Relaxed crystal structures

Zn (P63/mmc), relaxed in r2SCAN+rVV10:
{"group": "P6_3/mmc", "cell": {"a": 2.599, "c": 9.723}, "sites": [["Zn", "2a", 0, 0, 0], ["Zn", "2c", "1/3", "2/3", 0.25]]}

Cd (P63/mmc), relaxed in r2SCAN+rVV10:
{"group": "P6_3/mmc", "cell": {"a": 2.968, "c": 11.159}, "sites": [["Cd", "2a", 0, 0, 0], ["Cd", "2c", "1/3", "2/3", 0.25]]}

HgCd (P63/mmc), relaxed in r2SCAN+rVV10:
{"group": "P6_3/mmc", "cell": {"a": 3.371, "c": 9.156}, "sites": [["Hg", "2a", 0, 0, 0], ["Cd", "2c", "1/3", "2/3", 0.25]]}

ZnAl (P63/mmc), relaxed in r2SCAN+rVV10:
{"group": "P6_3/mmc", "cell": {"a": 2.813, "c": 8.797}, "sites": [["Al", "2a", 0, 0, 0], ["Zn", "2c", "1/3", "2/3", 0.25]]}

Be (P63/mmc), relaxed in r2SCAN+rVV10:
{"group": "P6_3/mmc", "cell": {"a": 2.252, "c": 7.187}, "sites": [["Be", "2a", 0, 0, 0], ["Be", "2c", "1/3", "2/3", 0.25]]}

CuGa (P63/mmc), relaxed in r2SCAN+rVV10:
{"group": "P6_3/mmc", "cell": {"a": 2.78, "c": 7.992}, "sites": [["Cu", "2a", 0, 0, 0], ["Ga", "2c", "1/3", "2/3", 0.25]]}

Zn (P63/mmc), relaxed in r2SCAN:
{"group": "P6_3/mmc", "cell": {"a": 2.587, "c": 10.124}, "sites": [["Zn", "2a", 0, 0, 0], ["Zn", "2c", "1/3", "2/3", 0.25]]}

Zn (R-3m), relaxed in r2SCAN+rVV10:
{"group": "R-3m", "cell": {"a": 2.593, "c": 22.035}, "sites": [["Zn", "3a", 0, 0, 0], ["Zn", "6c", 0, 0, 0.2218]]}
